Relaxed point defects in Sr4Bi6O19 (I23)

Each is one defect in a periodic cell, named by the atoms that it adds and removes. Nearby atoms may have rearranged, and its site needn't be the most stable one. Unless it was free, the lattice is the bulk crystal's, which may come from another functional.

One interstitial H atom (Bi24HO76Sr16, charge +1), relaxed in r2SCAN:
117
Lattice="-9.718 -9.718 0 -9.718 0 -9.718 0 -9.718 -9.718" pbc="T T T"
Sr -18.09 -18.086 -18.084
O -14.574 -14.57 -18.034
Sr -11.356 -11.35 -17.768
O -9.842 -6.964 -16.351
O -9.536 -12.484 -16.313
Sr -13.168 -15.966 -15.967
Sr -15.965 -13.17 -15.968
O -9.697 -9.715 -15.98
O -11.801 -11.457 -14.83
O -7.614 -7.95 -14.714
O -14.57 -18.034 -14.573
O -18.033 -14.574 -14.571
O -14.562 -14.563 -14.564
O -11.11 -14.572 -14.573
Bi -9.7 -11.332 -14.567
O -14.571 -11.111 -14.571
Bi -12.954 -9.708 -14.569
Bi -6.482 -9.703 -14.578
Bi -9.712 -8.088 -14.584
O -7.61 -11.465 -14.399
O -11.812 -7.957 -14.417
Sr -15.966 -15.967 -13.171
Sr -13.168 -13.168 -13.168
O -9.727 -9.712 -13.186
Bi -9.708 -14.57 -12.955
Bi -9.717 -4.864 -12.958
O -9.912 -12.476 -12.816
O -9.546 -6.958 -12.819
O -12.816 -9.915 -12.476
O -3.111 -9.891 -12.48
O -16.314 -9.537 -12.484
O -6.61 -9.537 -12.475
O -11.456 -14.831 -11.802
O -7.957 -14.42 -11.812
O -11.475 -5.032 -11.828
O -7.965 -4.627 -11.811
O -14.829 -11.802 -11.458
O -5.033 -11.827 -11.476
O -14.399 -7.61 -11.467
O -4.609 -7.626 -11.465
Sr -11.348 -17.77 -11.355
Sr -17.78 -11.346 -11.339
Bi -14.568 -9.701 -11.333
Bi -4.867 -9.731 -11.338
O -14.573 -14.572 -11.111
Sr -8.315 -11.115 -11.109
Sr -11.11 -8.315 -11.116
O -12.476 -12.817 -9.917
O -6.958 -6.624 -9.926
O -12.48 -3.112 -9.894
O -6.964 -16.354 -9.839
O -9.715 -15.98 -9.696
Bi -11.331 -14.567 -9.701
Bi -8.087 -14.585 -9.712
O -9.711 -13.187 -9.727
Bi -14.57 -12.954 -9.71
Bi -4.864 -12.957 -9.719
O -15.981 -9.697 -9.716
O -13.187 -9.727 -9.713
O -9.72 -9.72 -9.72
O -6.27 -9.716 -9.72
O -3.481 -9.728 -9.718
Bi -14.578 -6.482 -9.704
Bi -4.865 -6.478 -9.716
O -9.719 -6.271 -9.715
Bi -11.336 -4.867 -9.732
Bi -8.101 -4.877 -9.71
O -9.716 -3.482 -9.729
O -12.484 -16.311 -9.536
O -6.957 -12.819 -9.543
O -12.474 -6.609 -9.538
O -6.952 -3.128 -9.541
Sr -11.116 -11.111 -8.316
Sr -8.326 -8.325 -8.325
O -4.858 -4.859 -8.321
Bi -14.585 -9.711 -8.089
Bi -4.875 -9.709 -8.103
O -14.421 -11.811 -7.958
O -4.621 -11.81 -7.966
O -5.044 -7.614 -7.963
O -14.707 -7.613 -7.949
O -7.949 -14.714 -7.614
O -11.467 -14.399 -7.611
O -7.962 -5.048 -7.615
O -11.464 -4.609 -7.627
O -6.621 -9.927 -6.959
O -16.351 -9.839 -6.965
O -12.819 -9.546 -6.958
O -3.128 -9.541 -6.951
O -9.538 -12.475 -6.611
O -9.928 -6.958 -6.623
Bi -9.703 -14.578 -6.483
Bi -9.716 -4.865 -6.478
O -9.717 -9.719 -6.271
Sr -3.463 -6.251 -6.262
Sr -6.261 -3.464 -6.252
O -7.614 -7.964 -5.051
O -11.826 -11.478 -5.032
Bi -9.73 -11.338 -4.868
Bi -12.956 -9.72 -4.865
Bi -6.477 -9.717 -4.866
O -4.859 -8.321 -4.856
Bi -9.709 -8.103 -4.877
O -8.32 -4.858 -4.86
O -4.859 -4.86 -4.86
O -1.382 -4.874 -4.869
O -4.868 -1.383 -4.873
O -7.625 -11.465 -4.613
O -11.81 -7.967 -4.623
O -9.726 -9.718 -3.483
Sr -6.251 -6.263 -3.466
Sr -3.461 -3.462 -3.462
O -9.888 -12.48 -3.112
O -9.542 -6.952 -3.129
O -4.876 -4.868 -1.383
H -0.716 -0.702 -0.699
O -0.146 -0.146 -0.146

F in place of one O atom (Bi24FO75Sr16, charge +1), relaxed in r2SCAN:
116
Lattice="-9.718 -9.718 0 -9.718 0 -9.718 0 -9.718 -9.718" pbc="T T T"
O -14.578 -14.577 -18.039
Sr -17.908 -17.907 -17.904
Sr -11.247 -11.246 -17.908
O -9.59 -12.481 -16.332
O -9.85 -6.955 -16.327
Sr -13.179 -15.974 -15.973
Sr -15.973 -13.18 -15.975
O -9.718 -9.717 -15.981
O -11.813 -11.472 -14.758
O -7.623 -7.967 -14.758
O -14.577 -18.04 -14.576
O -18.039 -14.578 -14.577
O -14.577 -14.577 -14.577
O -11.114 -14.576 -14.577
Bi -9.711 -11.339 -14.578
O -14.577 -11.114 -14.575
Bi -12.956 -9.718 -14.569
Bi -6.479 -9.719 -14.569
Bi -9.726 -8.097 -14.575
O -7.615 -11.476 -14.443
O -11.822 -7.961 -14.434
Sr -15.974 -15.974 -13.181
Sr -13.181 -13.18 -13.18
O -9.719 -9.719 -13.187
Bi -9.718 -14.569 -12.956
Bi -9.716 -4.866 -12.956
O -9.867 -12.472 -12.82
O -9.565 -6.963 -12.818
O -12.82 -9.871 -12.473
O -3.106 -9.849 -12.48
O -16.332 -9.589 -12.481
O -6.618 -9.569 -12.472
O -11.469 -14.758 -11.813
O -7.961 -14.437 -11.821
O -11.473 -4.997 -11.821
O -7.964 -4.679 -11.811
O -14.758 -11.813 -11.469
O -4.999 -11.821 -11.473
O -14.441 -7.614 -11.476
O -4.682 -7.623 -11.471
Bi -14.578 -9.711 -11.34
Bi -4.859 -9.725 -11.34
Sr -11.245 -17.908 -11.246
Sr -17.909 -11.245 -11.242
O -14.577 -14.577 -11.113
Sr -8.322 -11.114 -11.112
Sr -11.114 -8.322 -11.114
O -12.473 -12.821 -9.871
O -6.963 -6.617 -9.869
O -12.48 -3.106 -9.85
O -6.955 -16.331 -9.848
O -9.718 -15.983 -9.715
Bi -11.339 -14.578 -9.71
Bi -8.096 -14.577 -9.725
O -9.718 -13.189 -9.717
Bi -14.569 -12.956 -9.718
Bi -4.866 -12.956 -9.716
O -15.982 -9.716 -9.718
O -13.188 -9.719 -9.719
O -9.718 -9.718 -9.717
O -6.247 -9.716 -9.718
O -3.454 -9.719 -9.719
Bi -14.569 -6.479 -9.718
Bi -4.867 -6.479 -9.718
O -9.717 -6.248 -9.714
Bi -11.339 -4.859 -9.725
Bi -8.096 -4.859 -9.709
O -9.718 -3.454 -9.717
O -12.481 -16.331 -9.591
O -6.963 -12.819 -9.561
O -12.473 -6.616 -9.568
O -6.956 -3.105 -9.583
Sr -11.115 -11.114 -8.322
Sr -8.323 -8.322 -8.321
O -4.86 -4.859 -8.327
Bi -14.576 -9.725 -8.097
Bi -4.858 -9.71 -8.097
O -14.438 -11.821 -7.961
O -4.677 -11.812 -7.964
O -14.752 -7.622 -7.966
O -4.992 -7.614 -7.96
O -7.967 -14.758 -7.623
O -11.477 -14.442 -7.614
O -7.96 -4.999 -7.614
O -11.472 -4.68 -7.623
O -6.614 -9.87 -6.964
O -16.328 -9.848 -6.955
O -12.819 -9.565 -6.962
O -3.105 -9.586 -6.955
O -9.569 -12.472 -6.617
O -9.873 -6.963 -6.614
Bi -9.719 -14.569 -6.479
Bi -9.718 -4.866 -6.48
Sr -6.25 -3.467 -6.252
O -9.718 -9.718 -6.246
Sr -3.466 -6.251 -6.249
O -11.821 -11.475 -4.996
O -7.614 -7.961 -5
Bi -9.725 -11.34 -4.858
Bi -12.956 -9.717 -4.866
Bi -6.479 -9.718 -4.866
O -4.859 -8.327 -4.858
Bi -9.71 -8.096 -4.858
O -8.327 -4.86 -4.859
O -4.859 -4.859 -4.858
O -1.391 -4.857 -4.858
O -4.859 -1.391 -4.857
O -7.623 -11.47 -4.682
O -11.813 -7.965 -4.674
O -9.719 -9.718 -3.453
Sr -6.252 -6.251 -3.467
Sr -3.467 -3.466 -3.465
O -9.844 -12.48 -3.104
O -9.586 -6.955 -3.104
O -4.859 -4.858 -1.39
F 0 0 0

F in place of one O atom (Bi12FO37Sr8, charge +1), relaxed in HSE06:
58
Lattice="0 0 -9.718 0 9.718 0 9.718 0 0" pbc="T T T"
O 6.955 3.139 -9.644
O 2.763 6.581 -9.643
O 4.858 4.86 -8.343
Sr 1.518 1.52 -8.203
Sr 8.196 8.198 -8.203
Bi 4.859 0.001 -8.118
O 4.74 2.093 -8.009
O 4.98 7.627 -8.008
O 1.716 4.742 -7.631
O 8.001 4.977 -7.631
O 6.578 0.083 -6.961
O 3.139 9.639 -6.961
O 9.638 2.764 -6.583
O 0.078 6.956 -6.584
Bi 0 4.86 -6.469
O 9.717 0.001 -6.252
Sr 3.478 6.243 -6.25
Sr 6.245 3.474 -6.25
O 2.093 1.716 -4.985
O 7.626 8.002 -4.983
Bi 3.254 0 -4.865
Bi 6.464 0.001 -4.865
O 4.859 1.382 -4.864
Bi 0 1.607 -4.864
O 1.381 4.859 -4.864
O 4.86 4.857 -4.866
O 8.337 4.859 -4.864
Bi 0 8.113 -4.864
O 4.859 8.337 -4.866
O 7.625 1.717 -4.746
O 2.093 8.001 -4.75
O 0.001 0.001 -3.474
Sr 3.475 3.476 -3.482
Sr 6.243 6.243 -3.483
Bi 0 4.86 -3.259
O 0.08 2.764 -3.144
O 9.637 6.956 -3.145
O 3.138 0.079 -2.769
O 6.578 9.639 -2.769
O 8.001 4.743 -2.098
O 1.717 4.978 -2.098
O 4.974 2.093 -1.722
O 4.745 7.626 -1.723
Bi 4.858 0.001 -1.612
Sr 8.2 1.518 -1.523
Sr 1.515 8.203 -1.521
O 4.858 4.86 -1.387
O 2.763 3.141 -0.084
O 6.956 6.578 -0.085
F 0 0 -0.002
O 6.247 0.002 -0.006
Bi 4.859 3.256 -0.006
O 0 3.471 -0.008
Bi 1.606 4.86 -0.006
Bi 8.112 4.859 -0.006
O 0 6.248 -0.006
Bi 4.859 6.465 -0.007
O 3.47 9.716 -0.005

F in place of one O atom (Bi12FO37Sr8, atomic moments summing to 0.8 μB), relaxed in HSE06:
58
Lattice="0 0 -9.718 0 9.718 0 9.718 0 0" pbc="T T T"
O 6.956 3.122 -9.638
O 2.762 6.598 -9.636
O 4.855 4.86 -8.344
Sr 1.523 1.525 -8.198
Sr 8.19 8.194 -8.198
Bi 4.86 0 -8.109
O 4.733 2.094 -7.994
O 4.988 7.625 -7.99
O 1.729 4.735 -7.632
O 7.984 4.985 -7.631
O 6.596 0.09 -6.962
O 3.125 9.633 -6.961
O 9.632 2.764 -6.598
O 0.085 6.957 -6.602
Bi 9.716 4.861 -6.478
O 0.003 0.001 -6.251
Sr 6.247 3.471 -6.252
Sr 3.475 6.245 -6.252
O 2.093 1.731 -4.991
O 7.625 7.988 -4.99
Bi 6.474 0.002 -4.866
O 4.859 1.379 -4.867
Bi 9.717 1.616 -4.863
O 1.379 4.857 -4.864
O 4.86 4.858 -4.865
O 8.339 4.864 -4.864
Bi 0.001 8.104 -4.866
O 4.859 8.34 -4.862
Bi 3.244 9.717 -4.865
O 7.624 1.736 -4.738
O 2.094 7.983 -4.742
O 9.715 0.001 -3.477
Sr 3.472 3.473 -3.479
Sr 6.246 6.246 -3.479
Bi 0.001 4.859 -3.25
O 0.087 2.763 -3.127
O 9.63 6.956 -3.132
O 3.121 0.085 -2.768
O 6.592 9.632 -2.769
O 7.986 4.736 -2.099
O 1.735 4.985 -2.1
O 4.982 2.094 -1.74
O 4.737 7.626 -1.737
Bi 4.857 0.001 -1.62
Sr 8.195 1.523 -1.53
Sr 1.52 8.196 -1.527
O 4.862 4.859 -1.385
O 2.763 3.126 -0.091
O 6.956 6.592 -0.092
F 0 0.001 -0.002
O 3.471 0.003 -0.006
Bi 4.859 3.246 -0.007
O 0 3.473 -0.003
Bi 1.616 4.861 -0.007
Bi 8.103 4.858 -0.006
O 0.001 6.246 -0.009
Bi 4.858 6.474 -0.005
O 6.246 9.717 -0.006

Ag in place of one Sr atom (AgBi12O38Sr7, charge -1), loosely relaxed in r2SCAN:
58
Lattice="0 0 -9.718 0 9.718 0 9.718 0 0" pbc="T T T"
Bi 4.909 3.204 -9.692
Bi 1.635 4.867 -9.689
Bi 8.121 4.894 -9.71
O 0.036 6.288 -9.706
Bi 4.89 6.469 -9.699
O 6.244 9.688 -9.671
Ag 1.447 1.441 -9.641
O 7.002 3.11 -9.561
O 2.787 6.604 -9.581
O 4.874 4.836 -8.316
Sr 8.433 8.464 -8.33
Bi 4.815 9.707 -8.056
O 5.001 7.59 -7.951
O 4.777 2.097 -7.923
O 1.768 4.78 -7.595
O 7.956 5.05 -7.609
O 6.601 0.108 -6.932
O 3.136 9.365 -6.874
O 9.373 2.82 -6.566
O 0.155 6.977 -6.593
Bi 9.712 4.878 -6.476
Sr 6.31 3.456 -6.217
Sr 3.46 6.298 -6.209
O 9.591 9.669 -6.224
O 2.108 1.751 -4.965
Bi 0.014 1.614 -4.921
O 1.391 4.873 -4.85
O 7.588 7.917 -4.949
O 4.864 1.377 -4.847
O 4.865 4.85 -4.826
O 8.322 4.933 -4.836
Bi 9.685 8.084 -4.822
O 4.857 8.301 -4.753
Bi 3.235 9.708 -4.826
Bi 6.477 9.691 -4.839
O 7.621 1.72 -4.608
O 2.072 7.959 -4.588
O 0.012 0.017 -3.476
Sr 3.469 3.443 -3.425
Sr 6.264 6.251 -3.429
Bi 0.001 4.853 -3.222
O 0.163 2.761 -3.139
O 9.542 6.951 -3.063
O 3.119 0.19 -2.726
O 6.633 9.523 -2.734
O 7.959 4.675 -2.099
O 1.759 5.046 -2.086
O 5.102 2.083 -1.745
O 4.689 7.593 -1.743
Sr 8.24 1.475 -1.558
Bi 4.888 9.693 -1.605
Sr 1.463 8.222 -1.513
O 4.905 4.839 -1.369
O 2.802 3.116 -0.259
O 6.985 6.647 -0.162
O 9.702 9.704 -0.249
O 3.465 0.038 -0.006
O 0.022 3.483 -0.048

Ag in place of one Sr atom (AgBi12O38Sr7, charge +1), loosely relaxed in r2SCAN:
58
Lattice="0 0 -9.718 0 9.718 0 9.718 0 0" pbc="T T T"
Bi 5.007 3.215 -9.687
Bi 1.673 4.803 -9.682
Bi 8.061 4.88 -9.692
O 0.014 6.112 -9.686
Bi 4.878 6.485 -9.684
O 6.065 9.688 -9.655
O 7.102 3.034 -9.531
O 2.771 6.549 -9.528
O 4.955 4.835 -8.321
Sr 8.462 8.575 -8.248
Bi 4.722 0.021 -8.017
O 4.937 7.629 -7.964
O 4.753 2.122 -7.93
O 1.762 4.695 -7.597
O 7.964 5.026 -7.621
O 6.539 0.113 -6.936
O 3.046 9.343 -6.887
O 0.139 6.977 -6.586
O 9.272 2.837 -6.544
Bi 0.004 4.877 -6.46
Sr 6.331 3.45 -6.156
Sr 3.458 6.29 -6.172
O 9.55 9.652 -6.223
O 2.095 1.752 -5.043
O 4.841 1.373 -4.855
Bi 0.007 1.607 -4.945
O 1.42 4.903 -4.858
O 7.563 7.919 -4.944
O 4.885 4.864 -4.796
O 8.335 4.955 -4.809
Bi 9.658 8.076 -4.798
O 4.811 8.308 -4.756
Bi 3.201 9.716 -4.838
Bi 6.447 9.685 -4.833
O 7.622 1.689 -4.531
O 2.047 7.975 -4.519
O 0.015 0.025 -3.475
Sr 3.464 3.44 -3.461
Sr 6.266 6.259 -3.401
O 0.244 2.771 -3.18
Bi 0.04 4.858 -3.227
O 9.511 6.943 -3.028
O 3.074 0.294 -2.738
O 6.573 9.482 -2.714
O 1.78 5.082 -2.065
O 8.033 4.536 -2.036
Sr 8.242 1.551 -1.729
O 5.174 2.113 -1.747
O 4.492 7.675 -1.671
Bi 4.823 0.037 -1.635
Sr 1.615 8.132 -1.619
O 4.943 4.855 -1.353
O 2.902 3.087 -0.336
O 0.211 0.144 -0.232
O 6.977 6.648 -0.209
Ag 1.598 1.549 -0.07
O 0.254 3.189 -0.109
O 3.254 0.191 -0.02

Ag in place of one Sr atom (AgBi12O38Sr7, charge -3), loosely relaxed in r2SCAN:
58
Lattice="0 0 -9.718 0 9.718 0 9.718 0 0" pbc="T T T"
O 6.26 0.01 -9.682
Bi 4.897 3.198 -9.693
Bi 1.661 4.859 -9.689
Bi 4.885 6.497 -9.708
Ag 1.436 1.375 -9.604
O 6.999 3.113 -9.561
O 2.788 6.661 -9.578
O 4.866 4.864 -8.321
Sr 8.402 8.415 -8.321
Bi 4.841 0.003 -8.047
O 4.824 2.102 -7.88
O 5.051 7.605 -7.938
O 1.775 4.806 -7.578
O 7.94 5.078 -7.621
O 6.64 0.094 -6.927
O 3.145 9.35 -6.876
O 9.341 2.829 -6.577
O 0.14 6.989 -6.604
Bi 9.71 4.886 -6.484
Sr 6.349 3.47 -6.251
Sr 3.477 6.314 -6.257
O 9.591 9.662 -6.213
O 2.103 1.761 -4.971
Bi 9.717 1.621 -4.922
O 4.879 4.859 -4.859
O 7.586 7.896 -4.933
O 4.852 1.361 -4.839
O 1.386 4.845 -4.848
O 8.323 4.956 -4.837
Bi 9.686 8.071 -4.813
Bi 3.213 9.694 -4.825
Bi 6.494 9.693 -4.834
O 4.862 8.302 -4.742
O 7.599 1.75 -4.637
O 2.079 7.92 -4.616
O 0.007 0.014 -3.474
Sr 3.484 3.442 -3.484
Sr 6.259 6.256 -3.432
Bi 0.004 4.844 -3.205
O 0.12 2.743 -3.122
O 9.572 6.953 -3.039
O 3.091 0.162 -2.722
O 6.669 9.536 -2.732
O 7.922 4.713 -2.114
O 1.8 4.983 -2.104
O 5.072 2.098 -1.796
O 4.716 7.607 -1.776
Bi 4.896 9.711 -1.625
Sr 8.263 1.454 -1.488
Sr 1.434 8.229 -1.467
O 4.891 4.855 -1.375
O 6.988 6.684 -0.173
O 9.642 9.639 -0.224
O 2.776 3.042 -0.126
O 9.701 3.52 -0.084
O 3.508 0.016 -0.006
Bi 8.103 4.911 -0.008
O 0.04 6.288 -0.006

Ag in place of one Sr atom (AgBi12O38Sr7, charge -2, atomic moments summing to 0.8 μB), loosely relaxed in r2SCAN:
58
Lattice="0 0 -9.718 0 9.718 0 9.718 0 0" pbc="T T T"
Ag 1.446 1.423 -9.668
Bi 4.913 3.197 -9.702
Bi 1.651 4.869 -9.7
O 0.037 6.288 -9.716
Bi 4.892 6.481 -9.705
O 6.252 9.693 -9.676
O 7.009 3.103 -9.567
O 2.791 6.631 -9.583
O 4.872 4.842 -8.327
Sr 8.425 8.456 -8.342
Bi 4.823 9.709 -8.052
O 4.783 2.098 -7.913
O 5.021 7.591 -7.945
O 1.777 4.779 -7.6
O 7.947 5.055 -7.622
O 6.618 0.109 -6.936
O 3.141 9.338 -6.869
O 9.367 2.821 -6.582
O 0.161 6.982 -6.611
Bi 9.714 4.881 -6.491
Sr 6.314 3.463 -6.227
Sr 3.464 6.311 -6.223
O 9.584 9.667 -6.231
O 2.112 1.757 -4.98
O 7.584 7.904 -4.961
O 4.864 1.369 -4.853
Bi 0.013 1.618 -4.931
O 1.391 4.867 -4.859
O 4.865 4.856 -4.834
O 8.323 4.936 -4.848
Bi 9.682 8.079 -4.832
Bi 3.225 9.702 -4.823
Bi 6.491 9.691 -4.843
O 4.859 8.304 -4.744
O 7.617 1.737 -4.612
O 2.069 7.944 -4.582
O 0.007 0.017 -3.487
Sr 3.469 3.447 -3.433
Sr 6.268 6.257 -3.428
Bi 0.002 4.852 -3.227
O 0.17 2.757 -3.14
O 9.523 6.953 -3.065
O 3.11 0.191 -2.724
O 6.653 9.514 -2.739
O 7.945 4.675 -2.115
O 1.774 5.062 -2.105
O 5.114 2.082 -1.775
O 4.69 7.596 -1.762
Sr 8.248 1.472 -1.562
Bi 4.896 9.695 -1.614
Sr 1.455 8.209 -1.521
O 4.912 4.845 -1.378
O 2.802 3.096 -0.265
O 9.682 9.68 -0.263
O 6.99 6.664 -0.183
O 0.015 3.501 -0.078
O 3.484 0.033 -0.008
Bi 8.114 4.899 -0.007

Ag in place of one Sr atom (AgBi12O38Sr7, atomic moments summing to 0.9 μB), loosely relaxed in r2SCAN:
58
Lattice="0 0 -9.718 0 9.718 0 9.718 0 0" pbc="T T T"
O 9.48 0.071 -9.684
Bi 1.679 4.767 -9.712
O 6.254 9.71 -9.7
O 0.007 3.371 -9.624
O 2.791 6.564 -9.603
O 7.004 3.09 -9.509
O 4.884 4.845 -8.347
Ag 0.032 1.509 -8.246
Sr 8.079 8.221 -8.223
Bi 4.799 0.002 -8.11
O 4.745 2.095 -7.969
O 5.157 7.613 -8.01
O 1.797 4.762 -7.609
O 7.984 5.103 -7.625
O 6.581 0.188 -6.956
O 3.166 9.342 -6.904
O 9.447 2.831 -6.599
O 0.156 7.03 -6.646
Bi 0.035 4.938 -6.498
O 9.646 0.077 -6.292
Sr 6.293 3.451 -6.261
Sr 3.543 6.306 -6.259
O 7.652 7.974 -5.079
O 2.138 1.762 -4.975
Bi 6.502 0.006 -4.866
Bi 0.049 1.655 -4.861
O 1.421 4.898 -4.883
O 4.922 4.864 -4.86
O 8.366 4.918 -4.863
Bi 0.026 8.12 -4.859
Bi 3.267 9.715 -4.853
O 4.882 1.4 -4.838
O 4.9 8.32 -4.791
O 2.11 7.967 -4.705
O 7.654 1.752 -4.627
O 0.041 0.021 -3.485
Sr 6.32 6.256 -3.46
Sr 3.537 3.457 -3.421
Bi 0.047 4.897 -3.244
O 0.181 2.789 -3.127
O 9.581 6.992 -3.09
O 3.142 0.144 -2.752
O 6.67 9.508 -2.771
O 8.025 4.609 -2.092
O 1.777 4.975 -2.102
O 5.166 2.048 -1.751
O 4.774 7.565 -1.802
Sr 8.161 1.526 -1.572
Bi 4.911 9.661 -1.638
O 4.971 4.827 -1.41
Sr 1.436 8.433 -1.244
O 2.846 3.093 -0.352
O 7.002 6.589 -0.216
O 3.502 9.559 -0.059
Bi 4.898 3.207 -0.008
Bi 8.124 4.845 -0.001
O 0.062 6.165 -0.029
Bi 4.889 6.462 -0.03

Sn in place of one Bi atom (Bi11O38SnSr8, charge +1), loosely relaxed in r2SCAN:
58
Lattice="0 0 -9.718 0 9.718 0 9.718 0 0" pbc="T T T"
O 3.448 0.044 -9.691
O 6.24 0.009 -9.703
Bi 4.898 6.529 -9.65
O 7.067 3.161 -9.574
O 2.805 6.572 -9.382
O 0.174 3.522 -9.212
Sr 1.415 1.382 -8.328
O 4.918 4.882 -8.293
Sr 8.246 8.465 -8.298
O 1.048 4.131 -8.182
Bi 4.866 0.05 -8.078
O 4.722 2.148 -7.969
O 5.132 7.676 -7.915
O 7.842 5.145 -7.639
O 3.116 9.578 -6.959
O 6.605 0.28 -6.908
O 0.177 6.93 -6.691
O 9.257 2.772 -6.512
Bi 9.526 4.87 -6.469
O 9.692 0.005 -6.268
Sr 6.275 3.377 -6.196
Sr 3.642 6.349 -6.155
O 2.066 1.768 -5.093
O 7.627 7.944 -5.06
O 1.358 4.833 -5.044
Bi 3.221 0.022 -4.862
Bi 0.014 8.08 -4.907
O 4.83 8.314 -4.869
O 4.855 1.388 -4.826
Bi 9.694 1.609 -4.833
O 4.917 4.845 -4.802
O 8.26 4.906 -4.788
Bi 6.464 9.679 -4.828
O 2.109 7.968 -4.738
O 7.608 1.684 -4.476
O 0.03 9.681 -3.48
Sr 3.55 3.374 -3.446
Sr 6.306 6.24 -3.359
Bi 0.064 4.858 -3.273
O 0.213 2.765 -3.097
O 9.6 6.942 -3.146
O 3.085 0.235 -2.762
O 6.557 9.403 -2.741
O 1.878 4.984 -2.274
O 8.088 4.594 -2.057
O 5.149 2.085 -1.73
O 4.591 7.626 -1.69
Bi 4.822 9.715 -1.602
Sr 8.167 1.349 -1.526
O 4.95 4.916 -1.358
Sr 1.359 8.386 -1.385
Sn 1.837 4.959 -0.276
O 2.837 3.221 -0.234
O 0.146 6.131 -0.229
O 7.006 6.7 -0.227
O 9.663 0.068 -0.032
Bi 4.929 3.273 0
Bi 8.133 4.966 -0.004

Sn in place of one Bi atom (Bi11O38SnSr8, atomic moments summing to 0.9 μB), loosely relaxed in r2SCAN:
58
Lattice="0 0 -9.718 0 9.718 0 9.718 0 0" pbc="T T T"
O 2.707 3.073 -9.65
O 6.191 9.639 -9.671
O 3.421 0.014 -9.599
Bi 4.808 3.19 -9.65
Bi 4.886 6.413 -9.601
O 2.67 6.43 -9.256
Sr 1.326 1.206 -8.389
Sr 8.215 8.243 -8.419
O 5.039 4.798 -8.252
O 2.24 5.495 -8.14
Bi 4.851 9.71 -8.009
O 4.803 2.091 -7.875
O 5.069 7.588 -7.889
O 7.891 5.054 -7.748
O 6.614 0.085 -6.899
O 3.106 9.512 -6.885
O 9.704 2.752 -6.709
Bi 0.065 4.944 -6.682
O 0.038 7.094 -6.68
O 9.71 0.045 -6.291
Sr 6.336 3.593 -6.188
Sr 3.574 6.389 -6.031
O 2.125 1.774 -4.969
O 8.438 4.839 -5.025
O 1.499 4.953 -4.983
Bi 0.008 1.67 -4.924
O 7.571 7.986 -4.908
Bi 9.674 8.141 -4.899
Bi 3.211 0.017 -4.785
Bi 6.45 0.021 -4.795
O 4.843 1.404 -4.779
O 4.822 8.338 -4.774
O 7.611 1.773 -4.676
O 4.965 4.941 -4.729
O 2.051 7.993 -4.652
O 9.675 0.042 -3.515
Sr 3.527 3.489 -3.469
Bi 0.055 4.881 -3.38
Sr 6.301 6.358 -3.26
O 0.202 2.794 -3.172
O 9.537 6.956 -3.165
O 3.022 0.095 -2.685
O 6.517 9.481 -2.686
O 8.019 4.683 -2.214
O 1.794 5.003 -2.175
O 4.872 2.059 -1.698
O 4.415 7.578 -1.567
Sr 8.35 1.359 -1.49
Sr 1.34 8.163 -1.457
Bi 4.763 9.686 -1.543
O 4.715 4.825 -1.303
O 6.92 6.557 -0.36
Sn 1.505 4.634 -0.234
Bi 8.093 4.782 -0.105
O 0.041 6.086 -0.104
O 9.656 9.578 -0.102
O 6.921 3.052 -0.026
O 9.683 3.33 -0.026
